Relaxed crystal structures

Al2(TeO3)3 (P63/m), relaxed in r2SCAN+rVV10:
{"group": "P6_3/m", "cell": {"a": 7.897, "c": 7.202}, "sites": [["Al", "4f", "1/3", "2/3", 0.0603], ["Te", "6h", 0.7314, 0.7009, 0.25], ["O", "6h", 0.4561, 0.5825, 0.25], ["O", "12i", 0.7715, 0.5704, 0.056]]}

KTeO3F (P21/c), relaxed in r2SCAN+rVV10:
{"group": "P2_1/c", "cell": {"a": 5.089, "b": 5.888, "c": 13.633, "beta": 89.53}, "sites": [["K", "4e", 0.7493, 0.4906, 0.1661], ["Te", "4e", 0.2515, 0.0229, 0.0606], ["O", "4e", 0.9218, 0.1812, 0.0341], ["O", "4e", 0.561, 0.8265, 0.0489], ["O", "4e", 0.3406, 0.2117, 0.1588], ["F", "4e", 0.1168, 0.8074, 0.1561]]}

NaTeO3F (P21/c), relaxed in r2SCAN+rVV10:
{"group": "P2_1/c", "cell": {"a": 5.056, "b": 5.113, "c": 12.614, "beta": 90.88}, "sites": [["Na", "4e", 0.7346, 0.4856, 0.1696], ["Te", "4e", 0.2555, 0.0182, 0.0663], ["O", "4e", 0.9229, 0.2026, 0.0426], ["O", "4e", 0.5631, 0.7916, 0.0479], ["O", "4e", 0.3655, 0.2163, 0.1763], ["F", "4e", 0.1102, 0.7678, 0.1646]]}

CsTeO3F (P21/c), relaxed in r2SCAN+rVV10:
{"group": "P2_1/n", "cell": {"a": 6.734, "b": 5.094, "c": 14.026, "beta": 98.14}, "sites": [["Cs", "4e", 0.5313, 0.8292, 0.1547], ["Te", "4e", 0.9679, 0.2533, 0.0554], ["O", "4e", 0.8319, 0.9246, 0.0128], ["O", "4e", 0.1402, 0.5631, 0.0654], ["O", "4e", 0.7773, 0.3463, 0.1274], ["F", "4e", 0.1325, 0.1139, 0.168]]}

KHTe2O6F2 (P-1), relaxed in r2SCAN+rVV10:
{"group": "P-1", "cell": {"a": 5.109, "b": 6.361, "c": 5.964, "alpha": 79.63, "beta": 88.81, "gamma": 106.51}, "sites": [["K", "1h", 0.5, 0.5, 0.5], ["H", "1f", 0.5, 0, 0.5], ["Te", "2i", 0.2397, 0.9801, 0.1351], ["O", "2i", 0.9774, 0.1484, 0.1029], ["O", "2i", 0.4933, 0.8072, 0.1026], ["O", "2i", 0.3873, 0.1086, 0.3731], ["F", "2i", 0.0259, 0.7214, 0.3434]]}

KHTe2O6F2 (P1), relaxed in r2SCAN+rVV10:
{"group": "P1", "cell": {"a": 5.111, "b": 6.349, "c": 5.992, "alpha": 79.5, "beta": 88.26, "gamma": 105.98}, "sites": [["K", "1a", 0.495, 0.495, 0.49], ["H", "1a", 0.5193, 0.9826, 0.5185], ["Te", "1a", 0.237, 0.9827, 0.1355], ["Te", "1a", 0.7598, 0.0214, 0.8663], ["O", "1a", 0.9721, 0.1519, 0.0992], ["O", "1a", 0.0227, 0.8541, 0.8971], ["O", "1a", 0.4912, 0.8073, 0.0984], ["O", "1a", 0.5022, 0.1921, 0.8904], ["O", "1a", 0.3832, 0.1077, 0.3685], ["O", "1a", 0.6189, 0.8857, 0.6283], ["F", "1a", 0.021, 0.7207, 0.3391], ["F", "1a", 0.9688, 0.2755, 0.6511]]}

RbHTe2O6F2 (P1), relaxed in r2SCAN+rVV10:
{"group": "P1", "cell": {"a": 5.099, "b": 6.413, "c": 5.915, "alpha": 82.95, "beta": 85.39, "gamma": 100.1}, "sites": [["Rb", "1a", 0.495, 0.495, 0.49], ["H", "1a", 0.5298, 0.9866, 0.518], ["Te", "1a", 0.2304, 0.9752, 0.1389], ["Te", "1a", 0.7673, 0.0273, 0.8663], ["O", "1a", 0.944, 0.1385, 0.1201], ["O", "1a", 0.0514, 0.8662, 0.8797], ["O", "1a", 0.513, 0.8118, 0.0779], ["O", "1a", 0.4825, 0.1868, 0.9122], ["O", "1a", 0.3433, 0.0821, 0.3909], ["O", "1a", 0.6648, 0.9104, 0.6069], ["F", "1a", 0.038, 0.7158, 0.3148], ["F", "1a", 0.9544, 0.2799, 0.6774]]}

KHTe2O6F2 (P1), relaxed in r2SCAN+rVV10:
{"group": "P1", "cell": {"a": 4.872, "b": 5.277, "c": 6.423, "alpha": 86.35, "beta": 80.17, "gamma": 90.03}, "sites": [["K", "1a", 0.5, 0, 0.49], ["H", "1a", 0.9426, 1.2625, 0.6813], ["Te", "1a", 0.0097, 0.0924, 0.0263], ["Te", "1a", 0.502, 0.5898, 0.009], ["O", "1a", 0.2194, 0.4043, 0.9112], ["O", "1a", 0.788, 0.7779, 0.0978], ["O", "1a", 0.6616, 0.2852, 0.0983], ["O", "1a", 0.3384, 0.8919, 0.9141], ["O", "1a", 0.0656, 1.0941, 0.2949], ["O", "1a", 0.9397, 0.0876, 0.7395], ["F", "1a", 0.305, 0.5963, 0.2878], ["F", "1a", 0.7053, 0.583, 0.7275]]}

KHTe2O6F2 (P1), relaxed in r2SCAN+rVV10:
{"group": "P1", "cell": {"a": 4.85, "b": 5.226, "c": 6.566, "alpha": 84.47, "beta": 80.2, "gamma": 89.33}, "sites": [["K", "1a", 0.5, 0.98, 0.51], ["H", "1a", 0.8526, 0.3188, 0.7251], ["Te", "1a", -0.0008, 0.1013, 0.0199], ["Te", "1a", 0.5185, 0.597, 1.0104], ["O", "1a", 0.2007, 0.416, 0.9543], ["O", "1a", 0.7905, 0.7942, 0.1198], ["O", "1a", 0.6689, 0.285, 0.1331], ["O", "1a", 0.3331, 0.9157, 0.9327], ["O", "1a", 0.7074, 0.5881, 0.7475], ["O", "1a", 0.9255, 0.1348, 0.7443], ["F", "1a", 0.3194, 0.6049, 0.2854], ["F", "1a", 0.0756, 0.0833, 0.2953]]}
